Relaxed structures from a DFT study of an O vacancy holding one H in amorphous In-Ga-Zn oxide (In:Ga:Zn = 4:1:1)

They can include metastable forms and reference structures, such as a clean host or a free molecule. Learned potentials proposed many of the starting structures, and made any amorphous part.

A periodic cell (Ga12HIn48O101Zn12, charge +1), relaxed in HSE06:
174
Lattice="13.1745 0 0 0 13.1745 0 0 0 13.1745" pbc="T T T"
O 7.11 9.534 0.024
In 7.765 0.446 0.222
Zn 3.72 8.707 0.249
In 5.705 11.101 0.305
In 10.305 3.723 0.353
O 8.214 6.776 0.416
Ga 10.139 7.076 0.432
O 1.211 12.741 0.441
Ga 2.905 0.247 0.452
O 1.326 3.171 0.493
O 5.108 7.149 0.666
Ga 6.779 7.959 0.797
Ga 10.712 10.791 0.885
O 6.318 1.896 1.115
Zn 12.98 2.352 1.242
O 2.139 9.779 1.216
O 12.602 10.38 1.168
O 4.082 12.259 1.333
O 3.615 1.678 1.425
O 9.05 1.754 1.446
In 0.783 5.023 1.429
O 4.068 4.698 1.469
O 11.239 12.496 1.48
O 7.035 12.331 1.725
O 12.049 4.13 1.801
O 4.819 9.755 1.803
O 9.285 4.44 2.096
In 0.062 12.41 2.13
Zn 5.384 0.414 2.162
In 7.608 3.132 2.214
O 10.253 7.239 2.245
Ga 3.218 3.236 2.279
O 1.181 6.899 2.263
In 0.502 8.932 2.312
O 9.683 10.237 2.348
Ga 3.267 10.869 2.341
In 5.226 6.061 2.48
In 10.507 0.891 2.574
O 6.848 7.754 2.659
O 12.685 1.189 2.78
In 8.458 6.391 2.945
O 1.684 3.903 2.99
Zn 8.293 11.521 2.99
O 6.825 4.969 3.114
O 1.812 11.97 3.15
Ga 10.331 8.795 3.289
In 10.913 4.445 3.569
O 4.176 7.417 3.638
O 12.094 8.957 3.68
In 5.525 9.246 3.691
Ga 2.253 7.095 3.759
O 4.009 3.168 3.997
O 4.981 0.42 4.054
O 1.662 8.794 4.088
O 9.538 12.872 4.065
O 10.547 2.387 4.196
O 7.186 2.508 4.214
O 3.968 10.812 4.162
O 6.993 10.738 4.29
H 11.804 5.759 4.365
O 9.151 8.265 4.59
Ga 5.359 2.149 4.676
O 9.229 5.467 4.673
In 12.695 1.911 4.797
In 2.77 12.884 4.767
O 2.614 5.887 5.034
In 2.098 3.858 5.073
O 13.149 3.802 5.167
In 8.868 1.418 5.304
Zn 2.477 9.97 5.327
In 7.564 4.511 5.385
Zn 12.522 8.611 5.52
In 5.849 12.121 5.473
O 12.524 0.05 5.566
O 1.743 1.355 5.602
In 4.535 6.669 5.632
O 6.006 8.374 5.609
In 10.805 12.069 5.685
In 7.947 9.495 5.818
O 5.809 5.186 6.108
Zn 9.686 6.928 6.147
O 7.265 0.32 6.245
Zn 12.265 5.262 6.173
O 1.644 11.636 6.246
O 11.728 10.313 6.345
O 4.16 12.937 6.424
O 5.241 2.358 6.486
O 11.628 7.168 6.523
O 9.196 11.022 6.529
O 8.381 3.019 6.614
O 9.925 0.432 6.903
O 0.957 8.671 6.873
O 3.68 9.832 6.881
Ga 0.583 0.398 7.067
O 2.65 3.716 7.066
O 6.572 10.799 7.168
O 8.392 5.798 7.335
In 3.438 1.86 7.403
O 3.642 7.203 7.359
O 9.011 8.488 7.413
O 0.566 5.549 7.528
In 5.478 9.041 7.631
In 0.25 10.542 7.583
O 12.811 1.934 7.734
In 6.843 2.029 7.708
O 11.296 4.425 7.672
In 3.211 11.732 7.786
In 8.136 12.315 7.836
Zn 6.27 5.438 7.992
Ga 2.599 8.626 8.041
O 2.096 0.431 8.25
In 2.616 5.49 8.25
In 10.311 9.973 8.158
In 9.368 4.231 8.274
In 12.935 7.343 8.275
O 12.744 12.406 8.253
In 11.053 1.094 8.469
O 6.42 7.384 8.536
In 13.088 3.834 8.646
O 12.187 9.32 8.893
O 2.001 10.284 8.867
O 6.933 3.71 9.017
O 7.116 0.516 9.103
In 8.483 7.378 9.092
O 9.553 2.381 9.204
O 4.541 5.367 9.17
O 1.769 7.382 9.21
O 9.654 11.755 9.207
O 4.204 1.869 9.404
O 4.354 8.977 9.442
O 4.137 12.186 9.654
O 1.594 4.452 9.812
O 9.32 5.646 10.041
O 9.751 8.972 10.093
In 5.124 3.669 10.249
Zn 13.048 12.204 10.158
In 2.518 0.602 10.343
In 5.204 7.211 10.309
O 11.646 0.555 10.425
O 12.416 6.923 10.367
In 5.562 0.289 10.548
O 12.052 3.689 10.522
In 3.306 10.469 10.551
In 8.227 2.328 10.761
Zn 11.199 5.45 10.819
O 0.942 1.79 11.041
O 7.454 7.677 11.011
In 11.809 8.95 10.993
O 1.629 11.883 11.017
In 1.36 7.1 11.219
In 10.193 12.326 11.162
Ga 12.285 2.047 11.328
O 6.216 2.162 11.369
O 12.027 11.094 11.435
O 5.853 5.454 11.512
In 1.703 3.647 11.693
In 7.927 5.664 11.741
O 3.507 7.362 11.715
O 9.003 0.722 11.794
O 3.808 3.656 11.943
O 0.601 8.909 11.884
In 8.667 9.308 11.856
O 3.742 0.701 12.046
O 6.443 12.491 12.147
O 8.593 3.765 12.266
O 4.146 10.231 12.335
O 1.613 5.628 12.672
In 4.011 5.596 12.735
O 10.771 5.637 12.733
In 0.787 10.814 12.685
O 9.473 11.139 12.703
O 10.526 8.662 12.795
Zn 4.856 2.257 12.945
O 11.612 2.172 13.015

A periodic cell (Ga12HIn48O101Zn12, charge +1), relaxed in r2SCAN:
174
Lattice="13.1745 0 0 0 13.1745 0 0 0 13.1745" pbc="T T T"
In 7.784 0.265 0.206
O 7.119 9.483 0.183
In 10.43 3.869 0.264
In 5.649 11.01 0.302
O 1.176 12.783 0.428
Ga 2.89 0.206 0.467
Zn 3.586 8.697 0.465
O 7.662 6.393 0.605
O 1.508 3.32 0.677
Ga 11.369 7.29 0.687
O 4.889 7.2 0.769
Ga 6.634 7.906 0.862
Ga 10.744 10.715 0.88
O 6.265 1.796 1.058
O 12.645 10.416 1.181
Zn 13.1 2.349 1.253
O 2.08 9.762 1.254
O 4.052 12.192 1.308
O 8.951 1.562 1.443
O 11.252 12.478 1.391
O 3.58 1.611 1.473
O 4.05 4.664 1.537
In 0.719 5.057 1.714
O 6.95 12.234 1.739
O 12.033 4.149 1.856
O 4.763 9.735 1.875
O 9.276 4.279 1.994
In 7.577 3.011 2.143
In 0.345 8.624 2.094
In 0.053 12.343 2.135
Zn 5.359 0.35 2.158
Ga 3.093 3.191 2.228
O 1.616 6.797 2.234
O 10.2 7.272 2.167
O 9.674 10.224 2.347
Ga 3.227 10.852 2.4
In 10.496 0.811 2.513
In 5.224 6.017 2.603
In 8.465 6.247 2.603
O 12.72 1.18 2.743
O 6.778 7.698 2.744
Zn 8.274 11.464 2.967
O 1.564 3.693 3.197
O 6.857 4.882 3.184
O 1.835 12.013 3.158
Ga 10.273 8.761 3.304
In 10.799 4.255 3.566
O 12.057 8.925 3.622
In 5.556 9.236 3.742
O 4.217 7.442 3.765
O 4.065 3.206 3.929
Ga 2.328 7.15 3.886
O 4.896 0.417 4.048
O 9.519 12.773 4.03
O 10.484 2.228 4.128
O 7.183 2.389 4.139
O 1.562 8.79 4.068
O 3.984 10.827 4.223
O 6.992 10.74 4.328
O 9.408 5.504 4.498
Ga 5.384 2.144 4.633
In 12.756 2.025 4.689
O 9.17 8.321 4.687
O 12.492 4.08 4.849
In 2.724 12.982 4.765
In 2.356 3.803 5.12
O 2.646 5.873 5.143
In 8.815 1.36 5.22
In 7.667 4.619 5.317
Zn 2.438 9.992 5.286
Zn 12.638 8.665 5.398
O 1.67 1.55 5.515
In 5.769 12.1 5.462
O 12.517 0.198 5.614
In 10.812 12.099 5.629
In 4.622 6.691 5.72
O 6.048 8.39 5.72
In 7.95 9.517 5.878
O 5.84 5.14 6.097
Zn 9.701 7.003 6.129
O 7.197 0.322 6.219
O 1.651 11.672 6.194
Zn 12.169 5.254 6.295
O 11.753 10.354 6.26
O 5.225 2.42 6.444
O 11.677 7.173 6.366
O 8.413 3.038 6.518
O 4.112 13.033 6.458
O 9.207 11.038 6.578
O 9.878 0.444 6.845
O 0.963 8.717 6.808
O 3.679 9.864 6.875
Ga 0.485 0.559 7.127
O 8.391 5.784 7.127
O 2.577 3.665 7.16
O 6.546 10.841 7.224
In 3.497 1.838 7.446
O 3.692 7.245 7.426
O 0.558 5.507 7.513
O 9.043 8.498 7.504
In 0.237 10.619 7.515
In 6.872 2.066 7.631
In 5.473 9.072 7.707
O 12.708 2.055 7.811
In 3.176 11.76 7.784
In 8.125 12.364 7.82
O 11.263 4.716 7.941
Zn 6.379 5.469 7.956
Ga 2.57 8.682 7.996
O 2.032 0.494 8.243
In 2.579 5.522 8.219
In 12.889 7.382 8.177
In 10.322 10.063 8.175
In 9.298 4.253 8.253
O 12.7 12.474 8.26
In 10.977 0.962 8.504
O 6.439 7.379 8.659
In 13.036 3.912 8.792
O 12.199 9.375 8.831
O 1.948 10.335 8.843
O 6.984 3.744 8.962
O 7.106 0.569 9.086
O 4.524 5.271 9.056
O 1.715 7.426 9.101
O 9.56 2.385 9.168
O 9.785 11.971 9.159
In 8.506 7.538 9.255
O 4.194 1.858 9.443
O 4.262 8.954 9.475
O 4.091 12.177 9.673
O 1.527 4.743 9.991
O 9.257 5.685 9.993
In 5.162 3.652 10.222
In 4.948 7.082 10.192
O 9.787 9.163 10.171
Zn 13.057 12.223 10.157
O 12.346 6.976 10.274
In 2.509 0.625 10.365
In 5.57 0.262 10.541
O 11.69 0.577 10.484
In 3.206 10.448 10.591
O 12.025 3.758 10.66
Zn 11.093 5.533 10.728
In 8.252 2.318 10.751
In 11.86 9.024 10.954
O 1.617 11.929 11.032
O 0.974 1.902 11.08
In 1.268 6.998 11.079
O 7.659 7.715 11.201
In 10.22 12.314 11.207
Ga 12.289 2.07 11.357
O 6.228 2.169 11.355
O 5.904 5.468 11.398
O 12.051 11.13 11.44
O 3.316 6.916 11.641
O 0.739 8.956 11.712
O 8.995 0.701 11.771
In 1.705 3.72 11.786
In 7.987 5.71 11.83
O 3.817 3.644 11.964
O 3.751 0.682 12.065
In 8.769 9.277 12.079
O 6.421 12.382 12.106
O 8.732 3.796 12.19
O 4.115 10.028 12.336
H 12.873 5.547 12.521
O 0.674 5.6 12.65
O 10.957 5.814 12.731
In 0.804 10.803 12.715
In 4.315 5.51 12.807
O 9.413 11.204 12.779
Zn 4.846 2.191 12.938
O 10.731 8.829 12.904
O 11.707 2.227 13.079

A periodic cell (Ga12HIn48O101Zn12, charge +1), relaxed in HSE06:
174
Lattice="13.1745 0 0 0 13.1745 0 0 0 13.1745" pbc="T T T"
In 7.772 0.249 0.215
O 7.118 9.474 0.161
In 10.46 3.914 0.254
In 5.652 11.001 0.293
O 1.206 12.759 0.427
Ga 2.91 0.203 0.453
Zn 3.597 8.72 0.487
O 7.623 6.359 0.595
O 1.498 3.349 0.655
Ga 11.399 7.313 0.709
O 4.89 7.207 0.755
Ga 6.64 7.902 0.853
Ga 10.767 10.726 0.897
O 6.275 1.791 1.05
O 12.665 10.432 1.188
Zn 13.092 2.383 1.266
O 2.083 9.764 1.28
O 4.06 12.193 1.307
O 3.578 1.63 1.436
O 11.276 12.478 1.432
O 8.928 1.493 1.488
O 4.098 4.665 1.513
In 0.733 5.075 1.694
O 6.953 12.211 1.731
O 12.047 4.184 1.867
O 4.782 9.745 1.874
O 9.288 4.236 1.973
O 10.152 7.296 2.136
In 0.334 8.611 2.099
In 0.08 12.357 2.124
Zn 5.372 0.334 2.157
In 7.592 2.976 2.155
Ga 3.122 3.208 2.208
O 1.635 6.794 2.226
O 9.688 10.231 2.354
Ga 3.235 10.86 2.405
In 10.495 0.791 2.54
In 5.256 6.016 2.583
In 8.471 6.205 2.562
O 12.729 1.186 2.747
O 6.787 7.688 2.729
Zn 8.274 11.454 2.981
O 1.605 3.73 3.17
O 6.871 4.864 3.167
O 1.844 12.033 3.165
Ga 10.261 8.753 3.304
In 10.8 4.224 3.564
O 12.045 8.895 3.626
In 5.562 9.224 3.738
O 4.243 7.416 3.761
O 4.09 3.187 3.91
Ga 2.348 7.139 3.87
O 4.908 0.402 4.048
O 10.477 2.21 4.127
O 7.187 2.367 4.135
O 1.558 8.758 4.085
O 9.536 12.765 4.067
O 3.983 10.791 4.212
O 6.982 10.733 4.341
O 9.407 5.485 4.455
Ga 5.394 2.124 4.634
In 12.786 2.014 4.684
O 9.183 8.351 4.719
In 2.698 12.987 4.784
O 12.473 4.049 4.851
In 2.402 3.796 5.087
O 2.665 5.865 5.129
In 8.816 1.358 5.231
In 7.682 4.631 5.311
Zn 2.441 9.983 5.281
Zn 12.616 8.667 5.408
O 1.681 1.577 5.461
In 5.768 12.103 5.464
O 12.514 0.229 5.665
In 4.616 6.693 5.725
O 6.039 8.397 5.726
In 10.813 12.114 5.67
In 7.947 9.529 5.894
O 5.858 5.165 6.074
Zn 9.7 7.026 6.148
O 7.204 0.31 6.216
O 1.65 11.651 6.193
Zn 12.171 5.243 6.297
O 11.758 10.379 6.269
O 5.227 2.387 6.445
O 11.675 7.165 6.389
O 4.096 13.016 6.444
O 8.397 3.038 6.507
O 9.208 11.039 6.609
O 0.95 8.716 6.835
O 9.874 0.453 6.869
O 3.675 9.854 6.888
O 2.596 3.665 7.121
O 8.404 5.776 7.097
Ga 0.441 0.561 7.192
O 6.544 10.833 7.223
In 3.495 1.844 7.447
O 3.676 7.228 7.426
O 0.536 5.504 7.534
O 9.023 8.514 7.538
In 0.235 10.613 7.525
In 6.878 2.069 7.631
In 5.47 9.074 7.705
In 3.164 11.753 7.773
In 8.11 12.361 7.824
O 12.689 2.041 7.895
O 11.243 4.661 7.915
Zn 6.383 5.476 7.94
Ga 2.567 8.676 8.004
O 2.029 0.503 8.227
In 2.552 5.498 8.207
In 12.893 7.39 8.18
In 10.31 10.073 8.2
In 9.282 4.264 8.251
O 12.7 12.453 8.288
In 10.934 0.992 8.537
O 6.432 7.381 8.676
In 13.004 3.921 8.809
O 12.183 9.381 8.831
O 1.954 10.335 8.846
O 6.951 3.757 8.932
O 4.492 5.252 9.04
O 7.062 0.548 9.054
O 1.716 7.411 9.107
O 9.494 2.391 9.168
O 9.759 11.978 9.176
In 8.498 7.566 9.286
O 4.17 1.864 9.441
O 4.257 8.954 9.467
O 4.087 12.186 9.654
O 1.515 4.687 9.963
O 9.248 5.701 9.975
In 4.882 7.055 10.137
In 5.153 3.652 10.204
O 9.79 9.189 10.187
Zn 13.047 12.23 10.183
O 12.345 6.992 10.264
In 2.503 0.627 10.36
In 5.566 0.265 10.535
O 11.661 0.593 10.498
In 3.224 10.468 10.578
O 11.99 3.756 10.657
Zn 11.083 5.556 10.736
In 8.261 2.327 10.795
In 11.858 9.039 10.954
O 1.623 11.93 11.032
O 0.974 1.898 11.099
In 1.261 7.028 11.083
O 7.725 7.715 11.234
In 10.209 12.311 11.21
O 6.231 2.179 11.325
Ga 12.291 2.081 11.365
O 5.895 5.487 11.363
O 12.044 11.138 11.451
O 3.305 6.882 11.61
O 0.728 8.97 11.707
O 8.968 0.685 11.778
In 1.721 3.721 11.773
In 7.964 5.71 11.814
O 3.751 0.683 12.045
O 3.827 3.662 11.952
In 8.801 9.281 12.107
O 6.398 12.394 12.112
O 8.764 3.826 12.175
O 4.098 10.045 12.332
H 12.884 5.571 12.515
O 0.684 5.615 12.619
O 11.002 5.833 12.739
In 0.812 10.796 12.719
In 4.333 5.524 12.79
O 9.44 11.205 12.79
Zn 4.85 2.193 12.927
O 10.752 8.834 12.901
O 11.705 2.263 13.081
